Relaxed structures: Pd3Ti on amorphous Al2O3

The learned potential PET-MAD made the oxide and the electrode by melting and quenching. DFT then relaxed the atoms toward forces of 0.1 eV/Å.

A periodic stack of oxide and electrode (Al58O87Pd59Ti19), relaxed in r2SCAN:
223
Lattice="10.5 0 0 0 10.5 0 0 0 27.4283" pbc="T T T"
O 0.662 6.897 0.2
O 8.668 2.633 0.251
Al 1.453 3.236 0.319
O 8.898 6.029 0.491
O 6.288 6.918 0.485
Al 8.117 10.332 0.529
O 3.108 2.628 0.604
O 8.709 8.568 0.57
Al 4.507 1.484 0.702
O 0.082 4.183 0.988
Al 4.934 5.98 1.123
O 0.743 1.516 1.231
O 2.126 9.223 1.411
O 3.297 6.496 1.455
Al 7.318 7.919 1.466
Al 10.315 5.825 1.597
O 6.677 9.504 1.583
Al 8.808 2.467 2.009
O 8.285 0.774 2.061
O 5.432 1.39 2.217
O 7.504 3.546 2.61
O 5.585 5.274 2.562
O 0.901 6.46 2.849
Al 6.601 0.141 2.904
Al 0.63 1.204 2.929
Al 2.6 6.688 3.046
Al 1.894 9.544 3.025
Al 7.428 5.311 3.147
O 7.239 7.226 3.114
O 9.201 5.582 3.198
Al 6.123 2.626 3.262
O 10.064 2.531 3.363
O 0.146 10.009 3.402
O 2.273 0.732 3.547
O 3.069 5.314 4.034
O 2.567 8.222 3.959
O 6.921 1.371 4.238
O 4.867 3.313 4.242
Al 4.889 5.1 4.207
O 5.754 9.499 4.166
Al 10.398 6.267 4.308
Al 6.336 7.845 4.509
O 6.817 5.011 4.8
O 4.972 6.775 4.879
Al 10.315 3.169 5.042
Al 10.26 9.533 5.08
O 0.532 4.855 5.232
O 0.125 7.781 5.201
Al 2.216 0.943 5.34
O 1.145 2.233 5.557
Al 2.309 5.005 5.655
Al 2.117 8.297 5.736
Al 4.997 10.134 5.708
O 8.826 10.288 5.73
O 3.938 1.097 5.773
O 8.716 2.931 5.756
O 1.384 9.923 5.823
Al 7.58 1.396 5.906
Al 4.595 2.771 5.928
Al 7.426 4.1 6.154
O 6.982 7.957 6.156
O 2.57 6.667 6.341
O 3.899 8.847 6.267
O 3.548 4.061 6.388
O 6.285 2.779 6.473
Al 4.315 7.136 6.497
O 6.443 0.086 6.578
Al 7.794 9.436 6.968
O 7.866 5.238 7.415
O 5.376 6.438 7.69
Al 7.194 6.898 7.713
O 8.634 8.082 7.887
Pd 9.108 0.771 8.67
Pd 6.84 2.337 8.902
Ti 8.15 4.41 9.174
Pd 1.002 9.48 9.178
Pd 6.503 10.074 9.226
Pd 4.088 2.544 9.4
Ti 4.674 5.854 9.42
Pd 2.383 7.177 9.521
Pd 3.644 10.175 9.504
Pd 10.1 3.114 9.604
Pd 10.228 5.951 9.601
Ti 8.876 8.907 9.572
Ti 1.757 1.417 9.665
Pd 2.157 4.422 9.741
Pd 7.601 6.71 10.36
Pd 5.02 8.036 10.608
Pd 5.986 4.312 10.744
Ti 7.928 1.304 10.899
Pd 10.425 0.389 11.143
Pd 5.441 1.18 11.27
Pd 10.463 8.042 11.378
Ti 2.45 8.675 11.487
Pd 7.23 9.3 11.646
Ti 3.576 3.32 11.733
Pd 8.757 4.445 11.748
Ti 0.807 5.49 11.732
Pd 3.528 5.95 11.719
Pd 2.75 0.79 11.879
Pd 0.962 2.894 11.899
Ti 6.221 6.382 12.529
Pd 6.753 2.905 12.896
Pd 9.208 1.891 13.004
Pd 4.725 9.697 12.955
Pd 9.215 6.66 13.34
Pd 9.26 9.617 13.301
Pd 1.549 7.109 13.521
Pd 4.742 4.636 13.715
Ti 6.934 0.408 13.83
Pd 1.997 4.411 13.866
Pd 1.894 9.779 13.905
Pd 4.559 1.821 13.981
Pd 4.157 7.359 13.978
Ti 2.013 1.85 14.182
Ti 9.844 4.128 14.235
Pd 6.822 8.206 14.174
Pd 7.335 5.051 14.505
Pd 10.397 0.765 15.127
Ti 10.338 8.418 15.159
Pd 7.86 2.359 15.332
Ti 4.236 9.775 15.442
Pd 0.476 5.96 15.758
Ti 5.551 6.531 15.834
Pd 8.254 9.931 15.919
Pd 3.199 5.456 16.025
Pd 5.452 3.633 16.085
Pd 8.458 7.103 16.117
Pd 2.26 8.231 16.137
Pd 0.896 3.016 16.177
Pd 5.952 0.823 16.439
Pd 3.351 1.756 16.39
Pd 9.114 4.279 16.672
Ti 1.488 0.061 17.049
Pd 6.165 8.616 17.015
Ti 9.242 1.607 17.324
Pd 6.908 5.452 17.601
Pd 10.229 8.593 17.675
Pd 4.052 7.227 17.865
Ti 1.477 6.42 18.046
Pd 3.955 10.028 17.962
Pd 2.232 4.049 18.175
Pd 7.47 2.828 18.312
Ti 4.551 4.644 18.283
Pd 7.713 10.445 18.486
Pd 4.829 2.314 18.598
Pd 9.527 5.994 18.58
Pd 2.256 1.494 18.899
Pd 10.288 3.299 19.005
Pd 10.378 0.423 19.052
Al 6.44 6.216 19.798
O 1.749 6.781 19.89
O 4.732 5.519 20.065
O 9.463 7.851 20.182
O 6.269 2.396 20.386
O 6.563 7.828 20.54
Al 3.227 6.199 20.713
O 7.368 5.1 20.819
Al 9.124 4.542 20.889
Al 0.337 7.125 20.934
O 7.705 10.207 20.945
Al 8.177 8.524 21.145
Al 6.446 0.851 21.27
Al 6.716 3.616 21.636
O 3.753 7.654 21.601
Al 5.305 8.442 21.654
O 10.303 5.57 21.793
O 5.055 10.217 21.819
O 2.487 5.569 22.192
O 8.519 3.495 22.259
O 1.004 8.031 22.277
O 6.702 1.865 22.719
O 4.095 2.253 22.654
O 8.678 8.012 22.829
O 5.772 4.354 23.003
O 6.072 7.686 23.046
Al 4.058 0.501 23.097
Al 1.005 5.193 23.06
Al 2.575 7.293 23.059
Al 8.096 2.483 23.626
Al 5.6 6.012 23.609
O 2.363 0.913 23.726
Al 2.763 2.676 23.735
O 1.209 3.536 23.692
Al 10.27 7.864 23.733
Al 5.403 2.634 23.97
O 3.062 8.908 24.027
O 3.99 6.523 24.174
O 1.063 6.581 24.176
Al 7.462 8.006 24.287
O 0.11 9.592 24.264
O 9.481 1.662 24.351
O 5.077 0.772 24.512
O 7.647 9.852 24.592
Al 1.772 10.015 24.556
O 6.963 2.752 24.948
O 6.79 6.314 24.909
Al 0.065 2.981 24.963
O 3.901 3.27 24.96
Al 9.232 10.467 24.975
Al 4.166 7.97 25.139
O 9.145 7.664 25.285
O 9.697 4.312 25.528
O 5.69 8.641 25.543
Al 6.12 10.332 25.565
O 0.973 2.272 26.264
O 1.778 10.177 26.312
Al 6.455 5.788 26.512
O 3.165 7.807 26.584
O 9.56 0.087 26.725
Al 7.05 2.591 26.734
Al 3.914 3.719 26.694
O 7.015 0.699 26.826
O 7.298 4.392 26.924
O 2.3 4.673 26.923
O 4.776 5.283 26.936
Al 9.585 7.413 26.958
Al 0.62 0.742 27.108
Al 9.06 4.339 27.144
O 5.352 2.684 27.176
Al 2.309 6.4 27.286
Al 2.978 9.409 27.391
O 4.324 10.457 27.354

A periodic stack of oxide and electrode (Al58O87Pd59Ti19), relaxed in r2SCAN:
223
Lattice="10.5 0 0 0 10.5 0 0 0 27.5266" pbc="T T T"
O 2.116 1.441 0.264
O 6.792 2.029 0.278
O 1.934 9.467 0.528
O 6.497 7.106 0.563
Al 7.991 0.803 0.726
Al 1.811 7.626 0.761
O 4.792 3.219 1.122
Al 6.617 3.71 1.146
O 3.764 7.647 1.066
Al 10.28 9.633 1.067
O 10.452 2.78 1.202
Al 1.073 4.263 1.274
Al 2.195 0.398 1.644
O 1.877 5.999 1.557
O 0.219 7.949 1.721
O 10.046 4.986 2.028
O 8.702 10.42 2.076
O 6.348 5.126 2.316
Al 6.856 6.798 2.337
O 0.668 0.122 2.388
O 7.653 3.118 2.443
Al 9.385 3.385 2.481
Al 3.81 2.897 2.57
O 2.316 3.83 2.596
Al 10.163 6.602 2.734
O 3.421 1.118 2.804
Al 4.106 7.81 2.795
O 5.83 8.038 3.129
Al 2.308 5.504 3.188
O 8.433 6.9 3.153
Al 9.78 0.461 3.416
O 3.768 6.309 3.714
O 9.676 2.21 3.796
O 3.285 9.048 3.767
O 4.849 3.379 3.93
Al 6.69 4.076 3.888
O 0.895 6.158 4.011
Al 3.796 0.213 4.303
O 8.631 4.604 4.544
O 5.576 0.005 4.7
O 9.683 9.911 4.726
Al 6.039 8.769 4.805
O 6.41 5.689 4.864
Al 8.123 6.356 4.955
O 7.089 2.684 5.07
O 2.362 2.702 5.196
Al 8.842 2.968 5.202
Al 4.754 6.134 5.285
O 7.515 8.153 5.423
Al 3.943 3.314 5.52
Al 3.045 8.591 5.646
O 4.715 7.888 5.676
Al 6.259 1.33 5.819
Al 0.742 6.261 5.815
O 9.62 7.018 5.789
Al 9.133 8.786 5.862
O 3.107 10.346 5.927
O 4.015 4.897 6.191
O 1.876 7.52 6.222
O 4.675 1.922 6.396
O 9.909 2.219 6.412
Al 1.112 2.956 6.4
O 0.851 4.678 6.516
O 7.496 0.657 6.778
Al 3.429 0.956 7.387
O 9.575 9.624 7.38
Al 9.09 0.913 7.48
O 1.872 1.912 7.655
Pd 8.651 3.697 8.246
Pd 6.493 5.477 8.262
Pd 2.706 5.101 8.412
Pd 9.461 6.36 8.423
Pd 1.425 7.681 8.827
Pd 6.874 0.38 9.091
Ti 9.491 8.758 9.073
Pd 4.301 7.335 9.225
Pd 7.019 7.971 9.201
Pd 3.095 9.825 9.256
Ti 1.491 1.57 9.5
Pd 4.522 1.598 9.721
Pd 9.433 1.493 9.832
Pd 4.774 4.689 10.146
Pd 7.041 3.037 10.164
Pd 10.35 4.211 10.238
Ti 7.901 5.499 10.159
Ti 1.996 5.819 10.546
Ti 5.318 9.643 10.581
Pd 0.598 9.969 10.706
Pd 2.553 3.35 10.813
Pd 10.235 6.993 11.015
Pd 8.388 9.674 11.027
Pd 2.466 8.107 11.347
Ti 5.081 6.76 11.426
Pd 3.035 0.501 11.76
Pd 6.577 0.98 11.786
Pd 7.397 7.39 11.816
Pd 0.618 1.922 12.072
Ti 8.819 3.32 12.114
Pd 4.724 2.836 12.325
Pd 6.636 4.7 12.36
Pd 0.836 4.659 12.74
Pd 3.488 5.494 12.8
Pd 9.023 0.794 13.118
Pd 4.277 8.692 13.145
Pd 9.656 8.606 13.233
Ti 2.512 2.868 13.428
Pd 8.989 5.856 13.384
Ti 1.436 9.705 13.371
Ti 4.767 0.582 13.602
Pd 6.951 9.459 13.665
Pd 1.42 7.174 13.904
Pd 7.025 2.476 14.054
Pd 6.164 6.736 14.101
Pd 9.69 3.453 14.701
Pd 0.852 1.232 14.797
Pd 4.798 4.171 14.866
Ti 7.441 4.721 15.051
Pd 3.718 6.741 15.19
Ti 8.635 0.103 15.437
Pd 1.859 4.353 15.402
Pd 3.508 1.802 15.491
Pd 3.075 9.552 15.523
Ti 10.335 6.109 15.6
Pd 6.046 0.661 15.747
Pd 8.108 7.839 15.742
Ti 5.495 8.629 15.74
Pd 0.221 9.11 15.708
Pd 7.955 2.432 16.665
Pd 5.977 5.972 16.798
Ti 0.263 2.733 16.977
Ti 5.455 2.987 16.954
Pd 1.893 7.381 16.982
Pd 1.77 0.665 17.338
Pd 8.515 5.264 17.317
Ti 3.466 5.449 17.264
Pd 4.351 0.34 17.818
Pd 9.637 0.274 17.774
Pd 2.856 3.107 17.84
Pd 7.073 9.951 17.833
Pd 0.733 5.087 17.889
Pd 9.784 7.603 17.901
Pd 4.549 8.049 17.908
Ti 7.236 7.677 18.374
Ti 1.191 9.143 18.443
Pd 9.275 3.138 18.817
Pd 5.14 4.516 18.875
Al 3.044 0.267 20.063
O 7.539 7.912 20.333
O 1.717 9.461 20.283
O 4.399 1.465 20.412
O 7.243 0.419 20.521
O 9.685 0.274 20.91
Al 8.608 1.688 20.897
O 9.783 3.057 20.932
O 4.513 4.034 20.912
O 2.011 1.573 20.983
Al 8.338 9.476 21.004
O 4.402 9.583 21.088
Al 5.587 0.448 21.161
Al 3.474 2.674 21.328
Al 7.131 6.702 21.54
Al 0.453 9.723 21.468
Al 0.843 2.757 21.609
O 5.309 6.777 21.602
O 9.792 8.421 21.775
O 2.088 3.979 21.922
O 7.054 4.907 21.877
Al 5.257 5.053 22.018
Al 4.396 8.209 22.144
O 8.06 2.147 22.622
O 7.867 9.674 22.737
O 5.786 0.975 22.811
Al 7.967 3.878 23.043
O 7.716 7.088 23.128
O 3.728 2.521 23.176
O 2.947 8.145 23.192
O 0.91 10.085 23.162
O 0.485 2.375 23.354
Al 2.976 4.085 23.44
Al 8.971 8.353 23.41
Al 7.438 0.682 23.614
O 5.327 8.525 23.644
O 4.522 5.001 23.652
O 9.356 4.552 23.918
Al 1.476 8.63 24.016
Al 0.228 0.863 24.206
Al 4.834 1.55 24.234
Al 6.654 7.708 24.43
O 10.466 7.798 24.367
Al 0.276 3.72 24.477
O 7.044 3.995 24.604
O 9.076 0.421 24.651
O 1.833 4.611 24.679
Al 3.921 9.008 24.677
O 3.779 0.277 24.866
O 6.363 0.729 25.113
O 8.028 8.558 25.112
Al 5.415 4.672 25.233
O 6.291 6.353 25.533
O 2.312 9.006 25.507
O 1.139 1.063 25.662
O 4.813 2.971 25.669
Al 8.514 4.271 25.684
O 9.913 3.173 25.949
Al 10.273 7.304 26.078
O 5.007 8.59 26.139
Al 8.762 9.907 26.133
Al 2.316 5.267 26.333
O 9.046 6.031 26.252
Al 2.561 0.177 26.424
O 4.063 5.694 26.422
Al 5.795 10.186 26.438
O 1.362 6.765 26.685
Al 7.435 6.254 26.895
O 9.865 8.757 26.975
Al 0.46 2.079 27.131
O 1.633 3.956 27.195
O 7.3 4.516 27.189
Al 4.829 7.166 27.22
O 4.474 0.508 27.285
Al 5.049 2.162 27.251
O 7.328 9.983 27.253
O 9.601 0.684 27.373

A periodic stack of oxide and electrode (Al58O87Pd59Ti19), relaxed in r2SCAN:
223
Lattice="10.5 0 0 0 10.5 0 0 0 28.0739" pbc="T T T"
O 8.205 8.271 0.106
O 0.466 0.527 0.334
O 5.581 7.294 0.421
O 5.918 10.426 0.353
O 8.118 1.753 0.521
Al 6.313 5.74 0.662
Al 6.505 8.747 0.673
Al 9.286 7.052 0.826
Al 9.635 1.26 1.218
Al 3.247 5.862 1.337
Al 1.943 1.27 1.369
O 4.818 4.876 1.394
Al 1.812 8.61 1.531
O 7.839 6.232 1.654
Al 6.932 0.746 1.799
O 0.299 7.559 1.78
O 2.929 2.622 2.071
O 5.827 2.045 2.215
O 3.031 7.474 2.284
O 6.797 9.383 2.315
O 2.133 10.207 2.311
O 0.41 1.917 2.391
Al 4.619 3.25 2.353
O 1.961 5.077 2.362
O 8.701 0.644 2.615
Al 0.873 6.307 3.038
Al 8.086 5.925 3.335
O 9.825 5.558 3.361
Al 2.214 3.495 3.505
Al 9.928 1.159 3.763
O 3.953 4.056 3.851
O 7.699 4.341 4.007
Al 6.695 8.861 3.98
Al 2.125 0.103 4.062
Al 3.401 7.649 4.138
O 7.846 7.398 4.281
O 5.251 7.844 4.297
O 1.521 7.178 4.426
O 2.455 1.79 4.495
Al 9.679 4.252 4.589
O 0.41 10.381 4.561
O 9.599 2.472 4.831
O 1.027 4.236 4.77
O 3.13 9.35 4.76
O 6.86 10.34 4.87
Al 4.217 4.668 5.475
O 3.678 6.392 5.488
O 5.165 2.3 5.574
Al 7.255 4.221 5.743
Al 6.481 1.201 5.869
Al 3.504 2.002 5.97
O 5.832 5.249 5.991
O 8.777 5.284 5.984
Al 5.311 7.111 5.979
Al 8.383 7.071 6.003
O 9.885 7.954 6.078
Al 1.048 7.23 6.151
Al 0.004 9.649 6.198
O 7.629 2.578 6.376
O 3.069 3.695 6.447
Al 1.36 4.161 6.574
Al 3.2 9.483 6.596
Al 9.381 2.09 6.65
O 6.901 7.751 6.699
O 9.529 0.378 6.847
O 1.55 8.833 6.778
O 3.183 0.641 6.952
O 4.587 8.48 7.019
O 0.16 3.114 7.22
O 1.197 5.838 7.229
O 6.279 0.357 7.436
Al 6.14 9.069 7.769
Pd 6.644 3.847 8.917
Ti 6.499 1.295 9.094
Pd 8.985 5.374 9.22
Ti 1.112 5.895 9.281
Pd 8.278 7.915 9.278
Pd 8.838 10.488 9.44
Pd 9.205 2.635 9.588
Pd 1.644 3.176 9.57
Pd 3.69 0.06 9.725
Pd 0.443 8.259 9.729
Pd 1.007 0.469 9.755
Pd 4.45 2.635 9.801
Pd 3.691 5.256 9.871
Pd 3.297 7.923 10.031
Pd 6.205 9.501 10.106
Pd 6.363 6.235 10.27
Ti 7.669 4.001 11.145
Pd 10.432 4.457 11.307
Ti 9.178 6.878 11.342
Ti 8.486 1.102 11.57
Ti 2.425 4.144 11.715
Ti 2.016 9.6 11.659
Pd 6.008 1.288 11.774
Pd 3.187 1.626 11.913
Pd 1.395 6.818 11.912
Ti 4.591 6.89 11.881
Pd 0.475 1.7 12.003
Pd 9.9 9.467 11.976
Pd 5.087 3.942 12.141
Pd 7.248 8.274 12.144
Pd 4.495 9.426 12.134
Pd 7.073 5.65 12.913
Pd 9.094 3.153 13.35
Pd 3.32 5.582 13.605
Pd 9.781 5.827 13.56
Pd 7.842 10.424 13.82
Ti 6.774 2.558 13.901
Pd 2.686 8.336 13.861
Pd 1.296 3.506 13.967
Ti 3.796 2.742 14.117
Ti 0.056 8.292 14.131
Pd 2.141 0.596 14.2
Pd 5.365 7.72 14.247
Pd 5.005 0.358 14.274
Ti 10.135 0.936 14.31
Pd 8.083 7.777 14.6
Pd 5.344 4.669 14.99
Pd 1.309 6.314 15.143
Pd 7.977 4.712 15.285
Pd 8.437 2.043 15.967
Ti 6.511 9.614 16.035
Pd 1.258 9.245 16.137
Pd 5.545 2.2 16.192
Pd 4.032 9.033 16.169
Pd 2.789 3.559 16.255
Pd 0.012 4.26 16.309
Pd 9.125 9.822 16.289
Pd 3.651 6.385 16.426
Pd 0.755 1.532 16.547
Ti 3.306 0.89 16.601
Pd 6.466 6.733 16.585
Pd 9.46 6.9 16.659
Ti 4.929 4.559 17.561
Ti 8.281 4.8 17.625
Ti 1.288 6.391 17.623
Pd 5.694 0.077 18.184
Ti 8.302 0.694 18.214
Ti 4.989 7.893 18.251
Pd 7.658 8.534 18.357
Pd 3.955 2.4 18.543
Pd 6.799 2.763 18.485
Pd 9.616 2.936 18.493
Pd 0.161 8.436 18.515
Pd 1.621 4.084 18.631
Pd 2.91 9.428 18.557
Pd 6.489 5.847 19.148
Pd 9.901 5.745 19.249
Pd 3.425 6.126 19.153
O 8.92 0.706 20.01
Al 8.143 9.622 20.618
Al 7.773 1.954 20.807
O 9.907 9.014 21.002
O 2.278 9.455 21.043
O 6.497 5.782 21.321
O 2.943 6.31 21.308
O 7.016 0.332 21.48
O 4.415 1.13 21.458
O 1.007 1.427 21.493
O 6.597 3.208 21.456
O 4.93 8.554 21.494
Al 0.721 10.071 21.539
O 9.263 5.816 21.618
Al 3.145 8.052 21.64
O 8.967 3.054 21.687
O 3.283 3.338 21.772
Al 7.8 4.621 21.824
Al 2.742 1.575 21.868
Al 5.014 2.781 21.936
Al 6.215 7.363 21.94
Al 9.383 7.56 21.899
O 7.731 8.254 21.861
Al 5.422 10.254 21.991
Al 0.064 2.778 22.318
Al 2.532 4.894 22.289
O 0.818 4.415 22.647
O 0.563 9.835 23.276
O 10.37 7.25 23.391
O 2.794 7.871 23.391
Al 9.942 5.481 23.451
O 2.699 1.119 23.587
O 8.039 5.094 23.602
O 5.111 2.641 23.698
O 5.744 7.096 23.655
O 5.131 10.236 23.726
O 3.449 5.172 23.849
O 0.067 2.174 23.985
Al 4.021 6.845 24.255
Al 1.17 8.291 24.256
Al 1.167 0.609 24.381
Al 4.25 1.232 24.512
Al 6.859 6.003 24.613
Al 4.486 3.949 24.756
O 10.238 4.94 25.201
Al 5.277 9.324 25.291
O 5.58 5.115 25.35
O 1.74 9.62 25.399
O 3.526 2.716 25.552
Al 10.432 3.05 25.577
O 1.532 6.989 25.628
O 4.156 7.906 25.713
O 8.055 6.623 25.792
O 6.843 9.06 25.864
O 4.483 0.245 26.002
O 0.954 1.383 26.061
O 9.849 9.178 26.282
O 8.854 3.268 26.394
Al 8.321 8.384 26.37
Al 8.774 5.133 26.556
Al 2.314 2.375 26.717
Al 1.028 5.597 26.673
Al 2.705 7.739 26.746
O 1.26 3.791 26.762
Al 0.762 10.02 26.884
O 5.83 2.414 27.116
Al 7.421 2.912 27.446
Al 4.885 1.04 27.522
O 7.34 4.71 27.704
O 9.988 5.947 27.655
O 2.546 6.204 27.786
O 1.963 8.893 27.879
O 3.077 1.393 27.973

A periodic stack of oxide and electrode (Al58O87Pd59Ti19), relaxed in r2SCAN:
223
Lattice="10.5 0 0 0 10.5 0 0 0 27.1757" pbc="T T T"
O 7.88 2.766 0.16
O 8.855 5.324 0.183
O 8.131 0.032 0.345
Al 4.831 4.753 0.475
O 5.237 2.966 0.718
Al 7.636 6.578 0.729
O 5.86 6.114 0.763
O 3.118 4.91 0.97
O 4.514 0.285 1.118
O 3.761 8.085 1.098
Al 2.123 7.097 1.245
Al 2.851 9.716 1.321
Al 0.702 1.67 1.419
O 0.619 5.912 1.37
Al 6.83 2.837 1.617
O 7.008 8.141 1.622
O 1.573 3.086 1.863
O 1.437 8.655 1.92
Al 8.433 0.295 2.048
Al 5.306 7.65 1.969
O 2.064 0.676 2.051
O 6.891 1.181 2.414
O 9.779 1.438 2.44
O 8.371 6.301 2.414
Al 2.092 4.68 2.554
O 9.204 9.384 2.644
Al 5.317 0.374 2.708
O 6.725 4.093 2.765
Al 10.051 5.868 2.806
O 2.594 6.381 2.862
Al 8.211 8.022 2.988
Al 2.66 2.064 3.171
O 5.275 9.183 3.16
O 5.191 6.59 3.466
O 3.273 3.73 3.554
Al 0.696 8.657 3.582
O 4.226 1.287 3.743
O 0.566 4.785 3.756
Al 6.446 5.343 3.949
O 9.967 7.323 3.891
Al 10.302 1.011 4.094
O 1.344 1.837 4.377
Al 3.435 6.915 4.352
O 2.169 8.229 4.547
O 7.472 8.05 4.63
O 0.312 9.941 4.718
Al 5.841 8.818 4.836
O 8.732 0.714 4.865
Al 3.853 4.119 5.19
O 7.82 5.488 5.214
O 5.501 4.675 5.334
O 2.766 5.522 5.439
Al 8.891 6.976 5.438
O 5.985 10.487 5.437
Al 1.028 4.935 5.48
Al 4.605 1.267 5.576
O 4.39 8.086 5.573
Al 7.396 1.211 5.917
Al 2.885 9.032 5.949
O 6.052 2.335 6.024
O 3.448 2.652 6.048
O 3.094 0.267 6.108
Al 1.851 1.768 6.12
O 10.431 6.114 6.193
Al 9.626 10.162 6.172
Al 6.964 3.991 6.259
O 8.421 2.886 6.365
O 0.891 3.448 6.448
O 9.507 8.388 6.503
O 0.225 1.052 6.777
O 8.161 0.255 7.266
Al 9.954 2.696 7.257
Al 0.332 7.438 7.316
O 1.88 8.405 7.3
Pd 9.392 5.103 8.71
Pd 6.989 3.483 8.925
Pd 4.187 5.397 9.029
Ti 7.892 0.702 9.051
Pd 6.838 6.146 9.064
Pd 1.588 3.005 9.188
Pd 1.455 5.847 9.204
Pd 4.681 8.056 9.154
Ti 2.316 8.454 9.197
Pd 4.399 2.67 9.276
Pd 10.398 10.498 9.262
Pd 5.362 0.165 9.497
Pd 2.588 0.456 9.462
Pd 9.937 7.729 9.521
Pd 7.441 8.791 9.605
Pd 9.383 2.555 9.759
Ti 5.488 4.423 10.877
Ti 8.379 5.364 10.862
Pd 3.158 6.754 11.149
Pd 6.685 2.021 11.257
Pd 3.02 3.925 11.32
Pd 0.26 4.314 11.265
Ti 0.714 6.837 11.431
Pd 5.958 7.182 11.442
Pd 0.963 9.371 11.435
Pd 8.873 0.154 11.486
Ti 3.869 1.435 11.461
Pd 0.966 1.652 11.503
Pd 3.882 9.365 11.505
Ti 6.452 9.863 11.693
Pd 8.639 7.878 11.86
Ti 9.361 2.727 12.723
Pd 7.198 4.179 13.008
Pd 4.572 5.577 13.155
Pd 4.778 2.941 13.325
Pd 9.551 5.742 13.287
Pd 1.819 5.354 13.374
Pd 2.294 8.044 13.435
Pd 2.398 0.294 13.539
Pd 5.109 0.315 13.611
Ti 2.034 2.787 13.586
Ti 7.166 6.685 13.633
Pd 7.504 1.546 13.845
Ti 10.217 8.401 13.801
Pd 10.196 0.513 13.865
Pd 5.006 8.171 13.946
Pd 7.617 9.31 14.037
Pd 0.023 3.686 14.763
Pd 3.334 4.262 15.366
Pd 0.605 6.462 15.517
Ti 3.182 6.792 15.463
Pd 5.632 5.851 15.587
Pd 3.957 1.699 15.676
Pd 8.205 4.894 15.65
Pd 1.216 9.318 15.692
Ti 3.698 9.791 15.722
Ti 6.183 3.09 15.837
Pd 8.666 7.562 15.817
Pd 1.224 1.564 15.925
Ti 9.113 10.189 16.059
Pd 6.552 0.371 16.206
Pd 8.685 2.17 16.198
Ti 6.265 8.248 16.216
Ti 2.621 2.99 17.48
Pd 2.832 8.043 17.54
Pd 0.036 3.442 17.6
Pd 1.988 5.424 17.595
Ti 9.634 5.751 17.747
Pd 0.016 8.189 17.729
Pd 4.684 4.475 17.775
Pd 7.029 6.527 17.847
Pd 2.715 0.428 17.951
Pd 7.339 3.772 18.034
Pd 5.102 9.423 18.003
Pd 10.209 0.563 18.059
Pd 5.239 1.797 18.091
Pd 7.949 9.181 18.146
Ti 7.738 1.323 18.515
O 9.478 5.895 19.633
Al 9.95 7.646 20.052
O 3.014 0.09 20.283
O 0.169 0.297 20.29
O 7.945 1.527 20.493
O 1.151 8 20.701
Al 1.489 9.775 20.692
Al 9.449 4.658 20.914
Al 9.629 1.381 21.08
O 5.115 2.554 21.136
O 10.282 3.048 21.139
O 7.669 4.166 21.098
Al 3.719 1.387 21.193
O 8.814 8.229 21.175
O 0.943 5.385 21.33
Al 6.859 2.632 21.439
O 6.256 6.954 21.528
O 2.735 2.831 21.615
Al 1.282 3.747 21.846
Al 2.032 6.766 21.822
O 3.468 5.468 22.028
O 3.531 7.925 22.067
Al 4.243 3.85 22.153
Al 7.429 8.188 22.181
Al 7.312 5.603 22.325
O 9.12 5.496 22.444
Al 4.768 6.642 22.498
O 1.647 10.014 22.492
O 4.173 0.506 22.744
O 9.498 0.728 22.78
O 5.797 4.74 22.769
O 6.906 9.688 22.788
Al 3.301 9.453 22.885
O 6.777 1.856 23.143
Al 7.842 0.437 23.455
O 0.836 4.086 23.516
O 1.202 7.018 23.548
Al 0.475 0.179 23.62
Al 10.456 5.696 23.56
O 7.544 7.058 23.594
O 4.39 3.148 23.844
Al 5.107 1.551 23.861
O 5.005 6.526 24.315
O 1.094 1.58 24.547
O 3.235 8.859 24.545
Al 5.199 4.697 24.587
Al 0.352 3.189 24.922
Al 1.604 8.07 25.012
O 0.69 9.634 25.033
O 9.756 5.464 25.138
Al 6.622 7.017 25.091
O 8.121 0.179 25.175
O 9.163 2.823 25.265
O 6.805 4.994 25.407
O 4.881 0.817 25.506
O 5.847 8.802 25.799
Al 4.272 9.562 25.802
Al 1.503 0.634 26.039
Al 8.332 4.273 26.026
O 4.146 4.464 26.017
O 0.999 4.126 26.313
Al 7.487 9.356 26.348
Al 8.757 1.418 26.442
O 7.867 7.593 26.36
O 1.41 7.076 26.496
O 2.745 2.071 26.684
O 2.716 9.981 26.71
Al 2.622 3.84 26.799
Al 0.095 5.714 26.752
O 0.088 1.198 27.01
Al 4.396 1.587 27.092
